Relaxed structures: bilayer MoO2Br2

The layers stand free in vacuum.

One layer alone (4 Br, 2 Mo and 4 O atoms), relaxed in r2SCAN+rVV10:
10
Lattice="3.9087 0 0 0 7.6539 0 0 0 27" pbc="T T F"
Br 0.089 0.392 14.839
Br 3.82 4.219 14.839
Mo 3.649 0.073 17.247
O 1.934 0.225 17.247
O 0.042 2.172 17.247
Mo 0.259 3.9 17.247
O 1.974 4.052 17.247
O 3.866 5.999 17.247
Br 0.088 0.394 19.656
Br 3.82 4.221 19.656
